Relaxed point defects in Sr2CaMoO6 (P21/c)

Each is one defect in a periodic cell, named by the atoms that it adds and removes. Nearby atoms may have rearranged, and its site needn't be the most stable one. Unless it was free, the lattice is the bulk crystal's, which may come from another functional.

Sr in place of one O atom (Ca8Mo8O47Sr17, charge +4), loosely relaxed in r2SCAN:
80
Lattice="-11.4985 0 -0.0012 -5.7213 5.8695 8.1758 5.7213 5.8695 -8.1758" pbc="T T T"
Sr -6.491 5.163 -6.617
Sr -2.931 5.644 -6.162
Sr 2.179 5.737 -6.013
O -0.405 6.029 -5.903
O -4.698 7.023 -4.81
O -4.952 4.419 -4.637
O 0.965 4.332 -4.326
O -7.385 5.155 -4.224
O 1.355 7.063 -4.171
Ca 2.874 2.993 -4.127
Ca -2.942 8.771 -4.113
Mo -0.173 5.9 -3.995
Ca -8.682 8.813 -3.999
Mo -5.745 5.955 -3.753
O -1.681 4.779 -3.743
O -1.288 7.371 -3.671
O -6.805 7.393 -3.261
O -5.039 5.551 -2.163
Sr -0.128 3.254 -2.058
O 0.242 5.754 -2.146
Sr -8.776 6.091 -1.978
Sr -0.119 8.949 -2.032
O -9.182 2.681 -1.881
Sr -5.593 2.897 -1.904
Sr -5.79 9.163 -1.88
O -3.087 2.733 -1.798
Sr -2.633 6.033 -1.756
O -9.162 8.63 -1.755
O -3.331 8.641 -1.827
O -7.434 4.414 -0.581
O -1.706 10.361 -0.526
O -7.109 1.791 -0.322
O -7.669 10.426 -0.334
O -1.358 7.673 -0.192
O -7.093 7.776 -0.222
O -1.286 1.614 -0.13
Mo -8.594 2.968 -0.068
O -1.644 4.345 -0.118
Ca -5.738 5.869 0.006
Mo -8.638 8.823 0.031
Mo -2.865 8.84 0.004
Ca -5.839 11.712 0.034
Mo -2.836 2.83 0.104
Ca -11.466 5.897 0.052
O -10.022 4.2 0.195
O -4.079 1.399 0.288
O -4.275 4.057 0.301
O -9.728 1.465 0.448
O -9.69 7.254 0.427
O -3.906 7.302 0.433
O -4.406 9.937 0.351
O -10.293 10.028 0.436
O -8.194 3.143 1.804
O -2.262 9.236 1.828
Sr -11.428 3.027 1.865
O -8.249 8.988 1.906
Sr -5.766 2.754 1.979
O -2.417 2.751 1.952
Sr -2.872 5.596 2.038
Sr -8.648 5.63 2.089
Sr -11.266 8.227 2.114
Sr -5.729 8.538 2.069
O -6.257 6.027 2.16
O -11.857 5.822 2.26
O -4.571 4.325 3.339
O -4.21 7.04 3.597
O -9.919 6.954 3.831
O -10.369 4.303 3.854
Mo -5.644 5.799 3.95
Mo -11.46 5.809 4.129
Ca -8.574 8.765 4.12
O -12.972 4.701 4.423
O -7.16 4.671 4.359
O -12.523 7.438 4.357
O -6.715 7.313 4.579
O -4.837 5.361 5.612
O -11.103 5.826 6.003
Sr -14.064 6.18 6.019
Sr -8.554 6.033 6.065
Ca -5.363 6.13 7.466

Sr in place of one Mo atom (Ca8Mo7O48Sr17, charge -4), loosely relaxed in r2SCAN:
80
Lattice="-11.4985 0 -0.0012 -5.7213 5.8695 8.1758 5.7213 5.8695 -8.1758" pbc="T T T"
Ca -0.029 5.88 -8.154
O -6.441 6.149 -6.301
Sr -3.038 5.525 -6.049
Sr 2.852 5.576 -6.036
O -0.546 6.008 -5.939
O -4.554 3.938 -4.611
O -3.857 7.112 -4.568
O 0.94 4.252 -4.485
O 1.513 6.959 -4.459
Sr -5.762 5.871 -4.085
Mo -0.018 5.87 -4.09
O -1.548 4.783 -3.716
O -0.98 7.488 -3.69
O -7.689 4.643 -3.638
O -6.981 7.794 -3.558
Sr -5.843 3.326 -2.167
O 0.508 5.731 -2.239
Sr -8.497 6.218 -2.129
Sr -2.875 6.165 -2.13
Sr -0.059 3.271 -2.007
Sr -5.814 9.042 -2.042
Sr -0.085 9.076 -2.004
O -5.077 5.577 -1.877
O -9.163 2.692 -1.83
O -3.417 2.758 -1.824
O -9.174 8.708 -1.83
O -3.361 8.664 -1.842
O -1.347 1.873 -0.453
O -1.802 10.34 -0.451
O -7.033 1.886 -0.352
O -7.661 4.54 -0.407
O -1.853 4.541 -0.411
O -7.554 10.376 -0.392
O -7.096 7.706 -0.345
O -1.348 7.68 -0.339
Mo -8.624 2.935 -0.003
Mo -2.874 2.932 0.002
Ca 0 5.862 -0.02
Mo -8.626 8.803 -0.002
Mo -2.876 8.805 -0.002
Ca -5.773 5.834 0.073
O -10.215 3.986 0.346
O -10.151 9.905 0.347
O -4.408 9.927 0.332
O -9.587 1.33 0.397
O -3.897 1.328 0.412
O -9.695 7.233 0.391
O -3.95 7.266 0.444
O -4.402 3.993 0.454
O -2.331 3.107 1.825
O -8.087 3.182 1.823
O -8.077 8.903 1.828
O -2.398 8.945 1.839
Sr -5.694 2.595 2.008
Sr -8.75 5.598 2.017
Sr -2.869 5.588 2.001
Sr -5.666 8.527 2
Sr -11.443 8.568 2.036
Sr -11.398 2.538 2.159
O -11.915 6.03 2.212
O -6.36 6.09 2.288
O -4.79 4.275 3.591
O -4.188 6.899 3.649
O -10.452 4.296 3.733
O -9.886 6.881 3.814
Ca -8.548 2.986 4.082
Ca -2.919 2.995 4.066
Mo -11.486 5.87 4.085
Mo -5.736 5.869 4.087
Ca -8.551 8.744 4.109
Ca -2.928 8.751 4.091
O -13.086 4.859 4.363
O -12.521 7.446 4.441
O -7.286 4.839 4.521
O -6.681 7.463 4.581
O -5.111 5.644 5.884
O -11.06 5.714 5.961
Sr -14.221 6.145 6.157
Sr -8.604 6.149 6.172
Ca -5.7 5.903 8.096

Sr in place of one Mo atom (Ca8Mo7O48Sr17, charge -3, atomic moments summing to 0.9 μB), relaxed in r2SCAN:
80
Lattice="-11.4985 0 -0.0012 -5.7213 5.8695 8.1758 5.7213 5.8695 -8.1758" pbc="T T T"
Ca -0.029 5.881 -8.154
O -6.445 6.159 -6.273
Sr -3.008 5.512 -6.078
Sr 2.808 5.578 -6.058
O -0.531 6.011 -5.939
O -4.562 3.963 -4.623
O -3.88 7.095 -4.559
O 0.962 4.26 -4.481
O 1.51 6.964 -4.449
Sr -5.763 5.87 -4.088
Mo -0.018 5.869 -4.089
O -1.547 4.777 -3.727
O -0.999 7.479 -3.697
O -7.663 4.657 -3.641
O -6.973 7.771 -3.547
O 0.496 5.73 -2.239
Sr -5.833 3.277 -2.142
Sr -8.524 6.227 -2.102
Sr -2.835 6.161 -2.112
Sr -0.053 3.258 -2.008
Sr -5.811 9.062 -2.023
Sr -0.084 9.071 -2.008
O -5.079 5.573 -1.907
O -9.14 2.703 -1.839
O -3.405 2.758 -1.828
O -9.166 8.716 -1.832
O -3.359 8.658 -1.844
O -1.345 1.861 -0.432
O -7.648 4.535 -0.401
O -1.844 4.531 -0.41
O -1.8 10.342 -0.443
O -7.552 10.377 -0.378
O -7.037 1.882 -0.338
O -7.099 7.701 -0.349
O -1.349 7.677 -0.334
Mo -8.624 2.936 -0.003
Mo -2.875 2.933 0.001
Ca -0.001 5.859 -0.022
Mo -8.625 8.804 -0.001
Mo -2.877 8.805 -0.002
Ca -5.774 5.842 0.073
O -10.212 3.989 0.334
O -10.15 9.908 0.349
O -4.404 9.931 0.33
O -9.601 1.335 0.392
O -3.906 1.338 0.411
O -4.403 4.007 0.432
O -9.698 7.232 0.376
O -3.951 7.264 0.438
O -2.343 3.108 1.828
O -8.109 3.17 1.833
O -8.085 8.892 1.831
O -2.396 8.949 1.84
Sr -5.7 2.613 2.008
Sr -8.748 5.607 2.016
Sr -2.871 5.595 2.009
Sr -11.442 8.55 2.02
Sr -5.668 8.534 2.004
Sr -11.41 2.588 2.134
O -11.905 6.015 2.211
O -6.352 6.083 2.282
O -4.775 4.282 3.598
O -10.451 4.291 3.745
O -4.196 6.916 3.651
O -9.889 6.887 3.814
Ca -8.554 2.994 4.092
Ca -2.917 2.993 4.069
Mo -11.486 5.87 4.086
Mo -5.736 5.869 4.087
Ca -8.555 8.747 4.106
Ca -2.921 8.745 4.082
O -13.082 4.852 4.361
O -12.523 7.45 4.427
O -7.278 4.824 4.52
O -6.697 7.456 4.575
O -5.12 5.654 5.89
O -11.068 5.728 5.963
Sr -14.223 6.134 6.158
Sr -8.603 6.143 6.165
Ca -5.698 5.895 8.098

Ca in place of one O atom (Ca9Mo8O47Sr16, charge +2), loosely relaxed in r2SCAN:
80
Lattice="-11.4985 0 -0.0012 -5.7213 5.8695 8.1758 5.7213 5.8695 -8.1758" pbc="T T T"
Ca -6.415 4.575 -6.227
Sr -2.972 5.585 -6.093
Sr 2.361 5.726 -6.082
O -0.434 6.051 -5.932
O -4.848 4.253 -4.654
O -4.311 7.076 -4.509
O 0.996 4.32 -4.438
O 1.428 7.04 -4.281
Ca -8.611 2.998 -4.1
Ca -2.958 2.953 -4.073
O -7.404 5.074 -4.139
Mo -0.103 5.892 -4.045
Ca 2.822 8.829 -4.047
Mo -5.752 6.106 -3.887
O -1.641 4.794 -3.811
O -1.156 7.418 -3.642
O -6.816 7.581 -3.563
O -5.091 5.412 -2.256
O 0.361 5.665 -2.217
Sr -5.701 3.027 -2.052
Sr -0.083 3.171 -2.092
Sr -8.705 6.111 -2.05
Sr -2.741 6.114 -1.959
Sr -0.126 9.089 -2.012
O -9.101 2.792 -1.888
Sr -5.733 9.128 -1.94
O -3.255 2.726 -1.843
O -9.2 8.681 -1.809
O -3.202 8.823 -1.813
O -7.532 4.505 -0.461
O -7.085 1.835 -0.371
O -1.799 4.488 -0.33
O -1.327 7.692 -0.266
O -7.091 7.762 -0.346
O -7.664 10.408 -0.325
O -1.292 1.833 -0.24
O -1.731 10.483 -0.188
Ca -5.739 5.865 -0.08
Ca -5.821 0.017 0.017
Mo -2.868 2.924 0.025
Mo -8.595 2.962 -0.032
Ca -0.002 5.815 -0.021
Mo -8.64 8.809 -0.018
Mo -2.85 8.822 0.045
O -4.018 1.412 0.34
O -10.124 4.057 0.262
O -4.365 4.084 0.318
O -9.644 7.144 0.314
O -3.927 7.292 0.343
O -9.633 1.386 0.409
O -10.301 9.889 0.438
O -4.399 9.932 0.389
O -8.122 3.145 1.822
O -2.441 3.013 1.894
O -8.253 8.87 1.857
O -2.283 8.96 1.888
Sr -5.686 2.761 2
Sr -11.445 2.892 1.987
Sr -8.59 5.602 2.041
Sr -2.92 5.615 2.03
Sr -11.116 8.026 2.057
Sr -5.752 8.559 2.061
O -6.183 6.028 2.152
O -11.88 5.723 2.25
O -4.636 4.359 3.606
O -4.195 7.039 3.681
O -9.904 6.86 3.804
O -10.431 4.208 3.875
Mo -5.708 5.897 3.994
Ca -8.582 2.949 4.066
Mo -11.481 5.758 4.162
O -7.221 4.773 4.374
O -12.521 7.38 4.359
O -6.787 7.442 4.404
O -13.014 4.724 4.524
O -5.164 5.718 5.84
O -11.018 5.755 6.005
Sr -8.533 6.078 6.129
Sr -14.249 6.19 6.074
Ca -5.566 6.028 7.903

Ca in place of one O atom (Ca9Mo8O47Sr16, charge +4), loosely relaxed in r2SCAN:
80
Lattice="-11.4985 0 -0.0012 -5.7213 5.8695 8.1758 5.7213 5.8695 -8.1758" pbc="T T T"
Ca -6.495 4.673 -6.499
Sr -2.913 5.641 -6.187
Sr 2.253 5.781 -6.101
O -0.393 6.046 -5.93
O -4.601 7.048 -4.778
O -4.947 4.415 -4.699
O 1.009 4.337 -4.384
O -7.35 5.227 -4.435
O 1.396 7.051 -4.208
Ca -2.89 2.929 -4.058
Ca -8.596 2.994 -4.144
Ca -2.92 8.779 -4.117
Mo -0.122 5.89 -4.029
Ca -8.648 8.785 -3.998
O -1.663 4.793 -3.826
Mo -5.715 5.975 -3.826
O -1.228 7.39 -3.681
O -6.792 7.378 -3.289
O -5.069 5.512 -2.223
O 0.264 5.692 -2.179
Sr -0.064 3.181 -2.075
Sr -0.123 9.037 -2.062
Sr -8.782 6.078 -1.958
O -9.075 2.808 -1.912
Sr -5.628 2.895 -1.872
Sr -5.772 9.156 -1.889
O -3.148 2.812 -1.822
Sr -2.62 6.033 -1.84
O -9.188 8.658 -1.769
O -3.292 8.698 -1.831
O -7.434 4.449 -0.518
O -7.125 1.777 -0.318
O -1.338 7.698 -0.288
O -7.085 7.79 -0.251
O -7.692 10.43 -0.319
O -1.748 10.451 -0.336
O -1.298 1.753 -0.189
O -1.713 4.434 -0.156
Mo -8.587 2.978 -0.056
Ca -11.484 5.883 0.025
Ca -5.733 5.885 -0.021
Mo -8.64 8.816 0.012
Mo -2.877 8.798 0.002
Ca -5.832 11.717 0.026
Mo -2.851 2.896 0.072
O -4.076 1.434 0.25
O -10.048 4.166 0.206
O -4.314 4.093 0.331
O -9.716 1.46 0.38
O -9.645 7.182 0.372
O -3.906 7.276 0.394
O -4.398 9.912 0.383
O -10.33 9.939 0.458
O -8.173 3.137 1.814
O -2.237 9.016 1.845
O -2.445 2.833 1.937
Sr -11.443 3.023 1.866
O -8.291 8.942 1.893
Sr -5.727 2.782 2.024
Sr -8.602 5.607 2.092
Sr -2.895 5.597 2.071
Sr -11.123 8.095 2.125
Sr -5.756 8.556 2.098
O -6.198 6.009 2.156
O -11.859 5.772 2.272
O -4.587 4.341 3.548
O -4.198 7.049 3.653
O -9.896 6.897 3.846
O -10.423 4.234 3.871
Mo -5.682 5.857 3.977
Mo -11.474 5.77 4.171
O -7.202 4.721 4.356
O -12.491 7.417 4.378
O -6.768 7.402 4.445
O -12.996 4.71 4.501
O -5.058 5.612 5.762
O -11.042 5.779 6.017
Sr -14.199 6.205 6.045
Sr -8.533 6.08 6.089
Ca -5.513 6.032 7.741

Ca in place of one O atom (Ca9Mo8O47Sr16, charge +3, atomic moments summing to 0.9 μB), relaxed in r2SCAN:
80
Lattice="-11.4985 0 -0.0012 -5.7213 5.8695 8.1758 5.7213 5.8695 -8.1758" pbc="T T T"
Ca -0.113 5.866 -8.171
Ca -6.436 4.673 -6.356
Sr -2.93 5.611 -6.162
Sr 2.269 5.766 -6.098
O -0.409 6.045 -5.945
O -4.63 7.059 -4.848
O -4.935 4.26 -4.596
O 0.993 4.333 -4.409
O -7.435 5.203 -4.347
O 1.37 7.066 -4.233
Ca -2.94 2.945 -4.065
Ca -8.595 3.007 -4.144
Ca -2.939 8.766 -4.133
Mo -0.129 5.885 -4.04
Ca -8.636 8.778 -3.985
Mo -5.759 6.019 -3.864
O -1.661 4.781 -3.822
O -1.25 7.382 -3.689
O -6.856 7.444 -3.244
O -5.045 5.51 -2.225
O 0.282 5.69 -2.198
Sr -0.075 3.171 -2.078
Sr -0.14 9.038 -2.083
Sr -5.628 3.001 -1.982
Sr -8.738 6.086 -2.011
O -9.076 2.832 -1.928
Sr -2.656 6.027 -1.85
Sr -5.759 9.126 -1.89
O -3.141 2.782 -1.817
O -9.218 8.668 -1.755
O -3.245 8.756 -1.821
O -7.446 4.48 -0.507
O -7.081 1.825 -0.371
O -1.323 7.703 -0.293
O -7.694 10.436 -0.328
O -1.725 10.473 -0.266
O -1.274 1.766 -0.173
O -1.707 4.434 -0.177
O -7.083 7.8 -0.235
Mo -8.569 2.98 -0.071
Ca -5.718 5.895 -0.062
Ca -11.471 5.876 0.007
Mo -8.639 8.816 0.019
Mo -2.847 8.817 0.023
Mo -2.854 2.893 0.068
O -10.047 4.152 0.207
O -9.663 1.437 0.325
O -4.056 1.423 0.268
O -4.306 4.094 0.335
O -9.639 7.183 0.382
O -3.887 7.292 0.4
O -4.388 9.921 0.392
O -10.313 9.946 0.504
O -8.158 3.127 1.802
O -2.45 2.856 1.941
Sr -11.457 3.022 1.851
O -8.263 8.941 1.898
O -2.214 9.005 1.86
Sr -5.715 2.78 2.019
Sr -8.59 5.601 2.073
Sr -2.897 5.588 2.076
O -6.18 6.005 2.147
Sr -11.136 8.075 2.122
Sr -5.761 8.557 2.087
O -11.866 5.749 2.262
O -4.598 4.34 3.574
O -4.202 7.044 3.668
O -9.892 6.866 3.833
O -10.442 4.209 3.86
Mo -5.693 5.862 3.976
Mo -11.475 5.758 4.171
O -7.215 4.717 4.34
O -12.503 7.394 4.374
O -6.781 7.397 4.433
O -13.012 4.722 4.507
O -5.104 5.633 5.785
O -11.018 5.754 6.005
Sr -14.222 6.215 6.044
Sr -8.521 6.07 6.096
Ca -5.519 6.007 7.787

Ca in place of one Mo atom (Ca9Mo7O48Sr16, charge -4), relaxed in r2SCAN:
80
Lattice="-11.4985 0 -0.0012 -5.7213 5.8695 8.1758 5.7213 5.8695 -8.1758" pbc="T T T"
Ca -0.037 5.864 -8.148
O -6.289 6.037 -6.244
Sr -3.103 5.539 -6.011
Sr 2.941 5.594 -6.02
O -0.578 6.003 -5.93
O -4.566 4.007 -4.492
O 0.956 4.258 -4.493
O 1.506 6.962 -4.492
O -3.932 7.087 -4.461
Ca -5.763 5.868 -4.089
Mo -0.016 5.869 -4.089
O -7.597 4.65 -3.72
O -1.535 4.774 -3.687
O -0.985 7.481 -3.687
O -6.963 7.727 -3.688
Sr -5.834 3.371 -2.204
O 0.548 5.735 -2.249
Sr -2.967 6.145 -2.161
Sr -8.427 6.2 -2.166
Sr -5.807 8.958 -2.095
Sr -0.062 3.278 -1.991
Sr -0.08 9.063 -1.998
O -5.235 5.694 -1.935
O -9.156 2.706 -1.837
O -3.411 2.762 -1.826
O -9.155 8.684 -1.842
O -3.349 8.675 -1.846
O -7.027 1.897 -0.355
O -1.35 1.853 -0.432
O -7.673 4.547 -0.388
O -1.848 4.534 -0.416
O -1.794 10.346 -0.438
O -7.553 10.365 -0.406
O -7.096 7.705 -0.333
O -1.353 7.678 -0.338
Mo -8.625 2.935 -0.002
Mo -2.876 2.934 -0.001
Ca 0.007 5.874 -0.031
Mo -8.625 8.803 -0.002
Mo -2.876 8.804 -0.002
Ca -5.783 5.836 0.086
O -10.151 9.904 0.329
O -4.4 9.929 0.333
O -9.576 1.321 0.383
O -3.904 1.334 0.413
O -10.224 3.971 0.351
O -4.399 4.015 0.43
O -9.696 7.243 0.402
O -3.957 7.261 0.433
O -2.339 3.104 1.824
O -8.094 3.163 1.833
O -8.093 8.924 1.837
O -2.405 8.934 1.841
Sr -5.69 2.59 1.989
Sr -8.775 5.59 2.016
Sr -2.854 5.604 2.001
Sr -5.67 8.542 1.995
Sr -11.447 8.652 2.088
Sr -11.414 2.494 2.2
O -11.893 6.059 2.212
O -6.388 6.105 2.298
O -4.783 4.285 3.563
O -4.201 6.918 3.634
O -10.448 4.294 3.722
O -9.88 6.886 3.837
Ca -8.55 2.969 4.079
Ca -2.925 2.988 4.062
Mo -11.486 5.869 4.085
Mo -5.736 5.868 4.086
Ca -8.547 8.749 4.111
Ca -2.924 8.767 4.093
O -13.09 4.85 4.335
O -12.523 7.444 4.448
O -7.273 4.819 4.538
O -6.689 7.452 4.61
O -5.084 5.632 5.874
O -11.079 5.681 5.96
Sr -14.196 6.148 6.153
Sr -8.619 6.132 6.173
Ca -5.69 5.902 8.086

Ca in place of one Mo atom (Ca9Mo7O48Sr16, charge -3, atomic moments summing to 0.9 μB), loosely relaxed in r2SCAN:
80
Lattice="-11.4985 0 -0.0012 -5.7213 5.8695 8.1758 5.7213 5.8695 -8.1758" pbc="T T T"
Ca -0.036 5.867 -8.149
O -6.316 6.044 -6.221
Sr -3.073 5.54 -6.035
Sr 2.874 5.59 -6.045
O -0.569 6.004 -5.931
O -4.586 4.017 -4.487
O 0.972 4.266 -4.492
O 1.504 6.969 -4.479
O -3.95 7.077 -4.45
Ca -5.764 5.869 -4.09
Mo -0.015 5.868 -4.09
O -7.579 4.66 -3.73
O -1.534 4.768 -3.7
O -1.002 7.472 -3.687
O -6.942 7.72 -3.693
Sr -5.829 3.321 -2.173
O 0.538 5.735 -2.248
Sr -2.904 6.148 -2.133
Sr -8.456 6.197 -2.146
Sr -5.804 8.986 -2.075
Sr -0.059 3.265 -1.997
O -5.21 5.689 -1.96
Sr -0.077 9.061 -2.004
O -9.141 2.719 -1.842
O -3.401 2.763 -1.828
O -9.14 8.68 -1.847
O -3.351 8.671 -1.846
O -1.346 1.849 -0.413
O -7.654 4.541 -0.39
O -1.841 4.527 -0.413
O -1.798 10.349 -0.428
O -7.555 10.365 -0.394
O -7.035 1.889 -0.347
O -7.096 7.702 -0.334
O -1.352 7.679 -0.334
Mo -8.625 2.934 -0.002
Mo -2.876 2.934 -0.001
Ca 0.005 5.871 -0.03
Mo -8.625 8.804 -0.002
Mo -2.876 8.804 -0.002
Ca -5.777 5.842 0.083
O -10.214 3.98 0.343
O -10.153 9.905 0.329
O -4.401 9.928 0.33
O -9.596 1.328 0.386
O -3.91 1.34 0.41
O -4.405 4.018 0.41
O -9.694 7.241 0.389
O -3.953 7.258 0.424
O -8.11 3.15 1.838
O -2.349 3.104 1.826
O -8.108 8.927 1.843
O -2.402 8.936 1.842
Sr -5.693 2.603 1.995
Sr -8.767 5.596 2.018
Sr -2.86 5.606 2.007
Sr -5.673 8.545 2
Sr -11.446 8.623 2.07
Sr -11.421 2.544 2.168
O -11.892 6.05 2.212
O -6.372 6.094 2.286
O -4.77 4.29 3.574
O -4.206 6.926 3.641
O -10.448 4.291 3.727
O -9.885 6.891 3.832
Ca -8.549 2.984 4.09
Ca -2.924 2.991 4.059
Mo -11.485 5.869 4.085
Mo -5.736 5.868 4.086
Ca -8.547 8.746 4.114
Ca -2.925 8.754 4.082
O -13.084 4.846 4.34
O -12.524 7.446 4.443
O -7.266 4.811 4.531
O -6.702 7.447 4.599
O -5.1 5.643 5.885
O -11.079 5.689 5.959
Sr -14.204 6.142 6.154
Sr -8.613 6.131 6.166
Ca -5.695 5.895 8.089

Mo in place of one O atom (Ca8Mo9O47Sr16, charge +2), loosely relaxed in r2SCAN:
80
Lattice="-11.4985 0 -0.0012 -5.7213 5.8695 8.1758 5.7213 5.8695 -8.1758" pbc="T T T"
Sr 2.796 5.652 -6.12
Sr -2.848 5.672 -5.97
O -6.229 6.033 -5.969
O -0.432 6.11 -5.84
O -4.678 4.335 -4.471
O 1.013 4.289 -4.541
O -4.156 6.953 -4.359
O 1.557 6.983 -4.271
Mo -5.72 5.884 -4.167
Ca 2.811 3.031 -4.021
Mo 0.036 5.823 -4.023
Ca -2.812 8.761 -4.022
O -7.304 4.84 -3.87
O -6.741 7.606 -3.91
O -1.545 4.723 -3.765
O -1.015 7.294 -3.402
Sr -8.255 6.572 -2.379
O -5.462 5.854 -2.267
Sr -5.664 9.089 -2.164
Sr -0.252 2.995 -2.138
O 0.676 5.322 -2.12
Sr -2.943 6.074 -2.055
Sr -5.8 3.185 -2.023
Sr -0.089 9.12 -1.987
O -3.305 2.761 -1.895
O -9.095 8.804 -1.863
O -9.213 2.791 -1.828
O -3.306 8.652 -1.838
Mo -9.29 4.609 -0.838
O -7.073 1.734 -0.451
O -7.417 4.398 -0.438
O -1.83 4.498 -0.416
O -7.096 7.859 -0.427
O -1.361 1.82 -0.257
O -1.897 10.438 -0.303
O -7.719 10.599 -0.251
O -1.327 7.82 -0.232
Mo -8.536 9.025 -0.066
Ca -5.728 0.038 0.026
Mo -2.895 2.949 -0.029
Ca -5.785 5.915 -0.014
Ca -0.229 5.982 -0.027
O -9.466 6.345 0.041
Mo -2.929 8.844 0.023
Ca -11.498 11.712 0.02
Mo -8.586 2.699 0.228
O -4.438 4.067 0.19
O -10.291 9.605 0.304
O -4.513 9.884 0.273
O -3.96 1.392 0.381
O -3.946 7.228 0.353
O -9.799 1.331 0.638
O -2.507 3.166 1.833
O -8.239 8.81 1.769
O -2.542 8.962 1.891
Sr -5.578 2.734 2.006
O -8.023 2.959 2.006
Sr -5.65 8.502 2.047
Sr -11.567 2.722 2.077
Sr -2.963 5.695 2.059
Sr -8.612 5.584 2.244
O -11.955 5.998 2.203
O -6.159 5.972 2.218
Sr -11.621 8.59 2.155
O -10.407 4.309 3.738
O -4.691 4.318 3.72
O -9.993 7.003 3.753
O -4.231 7.019 3.806
Ca -2.875 3.061 4.032
Ca -8.646 8.787 4.045
Mo -11.497 5.893 4.077
Mo -5.735 5.861 4.096
O -6.902 7.372 4.341
O -13.047 4.824 4.383
O -12.558 7.488 4.414
O -7.243 4.732 4.479
O -11.059 5.738 5.937
O -5.276 5.809 5.963
Sr -14.287 6.246 6.015
Sr -8.587 6.106 6.135

Mo in place of one O atom (Ca8Mo9O47Sr16, charge +4), loosely relaxed in r2SCAN:
80
Lattice="-11.4985 0 -0.0012 -5.7213 5.8695 8.1758 5.7213 5.8695 -8.1758" pbc="T T T"
Ca -5.763 5.882 -8.145
Sr 2.879 5.671 -6.148
Sr -2.985 5.493 -5.994
O -6.148 6.09 -5.979
O -0.614 6.31 -5.896
O 0.954 4.368 -4.615
O -4.679 4.326 -4.438
O -4.097 6.932 -4.364
O 1.516 6.959 -4.308
Mo -5.693 5.92 -4.177
Mo -0.052 5.887 -4.216
Ca -2.782 8.735 -4.058
Ca 2.756 3.076 -3.968
O -7.286 4.838 -3.937
O -6.718 7.615 -3.924
O -1.537 4.742 -3.808
O -0.962 7.239 -3.271
Sr -8.191 6.523 -2.392
O -5.481 5.885 -2.285
Sr -0.36 2.945 -2.192
Sr -5.698 3.173 -2.135
Sr -5.619 9.087 -2.147
O 0.76 5.148 -2.035
Sr -2.963 6.078 -2.037
O -3.175 2.725 -1.906
Sr -0.144 9.155 -1.924
O -9.196 8.668 -1.794
O -3.218 8.707 -1.845
O -9.383 2.779 -1.68
Mo -9.396 4.589 -0.806
O -7.065 1.722 -0.635
O -7.472 4.337 -0.546
O -1.86 4.539 -0.362
O -7.113 7.816 -0.444
O -7.669 10.572 -0.325
O -1.308 1.889 -0.152
O -1.889 10.466 -0.222
O -1.306 7.87 -0.13
Mo -8.512 9.027 -0.088
Ca -5.706 0.049 0.011
Mo -2.885 2.959 -0.02
Ca -5.817 5.869 -0.045
Ca -0.261 6.01 -0.013
Mo -2.939 8.852 0.043
O -4.464 4.044 0.074
O -9.435 6.157 0.147
Mo -8.436 2.585 0.212
O -4.53 9.888 0.248
O -3.959 7.229 0.286
O -3.953 1.403 0.386
O -10.228 9.684 0.375
O -9.619 1.239 0.592
O -8.214 8.742 1.744
O -8.024 3.143 1.888
O -2.611 3.204 1.871
O -2.649 8.94 1.93
Sr -5.46 2.92 2.03
Sr -5.619 8.44 2.013
Sr -11.607 2.835 2.085
Sr -2.956 5.753 2.069
O -6.04 5.825 2.2
O -11.951 5.954 2.217
Sr -11.693 8.627 2.185
Sr -8.54 5.751 2.422
O -10.345 4.356 3.748
O -10.081 7.095 3.783
O -4.273 7.072 3.842
O -4.616 4.342 3.873
Ca -8.651 8.788 4.027
Ca -14.359 3.027 4.09
Mo -11.513 5.892 4.095
Mo -5.72 5.852 4.112
O -6.968 7.312 4.201
O -13.01 4.764 4.421
O -12.659 7.447 4.411
O -7.218 4.691 4.464
O -11.044 5.756 5.941
Sr -14.339 6.181 5.942
O -5.361 5.891 5.984
Sr -8.59 6.047 6.16

Mo in place of one O atom (Ca8Mo9O47Sr16, charge +6), loosely relaxed in r2SCAN:
80
Lattice="-11.4985 0 -0.0012 -5.7213 5.8695 8.1758 5.7213 5.8695 -8.1758" pbc="T T T"
Sr 2.88 5.667 -6.159
O -6.135 5.994 -5.973
O -0.724 6.348 -5.994
Sr -3.085 5.372 -5.934
O 0.919 4.415 -4.535
O -4.685 4.303 -4.391
O 1.454 6.983 -4.386
Mo -0.126 5.948 -4.345
O -4.152 6.943 -4.341
Mo -5.737 5.904 -4.147
Ca -2.778 8.734 -4.103
Ca 2.769 3.073 -3.993
O -7.346 4.839 -3.939
O -6.759 7.565 -3.891
O -1.545 4.771 -3.833
O -0.947 7.224 -3.262
Sr -8.311 6.485 -2.427
Sr -0.37 2.942 -2.294
Sr -5.496 3.043 -2.264
O -5.529 5.759 -2.282
Sr -5.604 9.132 -2.183
Sr -2.996 6.072 -2.079
O -2.989 2.675 -1.956
Sr -0.168 9.217 -1.958
O -3.183 8.744 -1.886
O 1.035 5.074 -1.782
O -9.249 8.64 -1.787
O -9.105 2.73 -1.512
Mo -9.361 4.373 -0.496
O -7.111 7.903 -0.512
O -6.72 2.001 -0.394
O -1.878 4.617 -0.397
O -7.67 10.679 -0.39
O -7.896 5.291 -0.279
O -1.911 10.514 -0.24
O -1.132 2.069 -0.088
Mo -2.821 2.969 -0.053
O -4.438 4.014 -0.058
Ca -5.708 5.945 -0.081
O -1.258 7.962 -0.136
Mo -8.488 9.116 -0.143
Ca -5.643 0.045 -0.014
Ca -0.047 0.038 0.004
Ca -0.312 6.041 -0.037
Mo -2.917 8.878 0
O -3.901 7.24 0.228
O -4.532 9.887 0.191
O -3.819 1.375 0.278
Mo -8.321 2.235 0.317
O -10.202 9.745 0.351
O -9.619 1.08 0.633
O -10.325 4.544 0.953
O -8.234 8.704 1.669
O -7.952 3.135 1.848
O -2.673 3.224 1.849
O -2.704 8.974 1.91
Sr -5.39 3.008 1.975
Sr -2.945 5.786 2.047
Sr -5.577 8.472 1.983
Sr -11.66 2.816 2.181
O -5.927 5.759 2.16
O -11.988 6.173 2.215
Sr -11.739 8.738 2.165
Sr -8.474 5.786 2.416
O -10.318 4.425 3.779
O -10.057 7.123 3.787
O -4.26 7.108 3.836
O -4.569 4.389 3.977
Mo -11.506 5.93 4.035
O -6.933 7.344 4.045
Ca -8.614 8.783 3.97
Ca -2.876 2.998 4.077
Mo -5.714 5.876 4.081
O -12.969 4.718 4.29
O -7.216 4.722 4.392
O -12.695 7.454 4.456
Sr -14.357 6.066 5.766
O -11.128 5.846 5.926
O -5.42 6.017 5.958
Sr -8.65 5.995 6.098
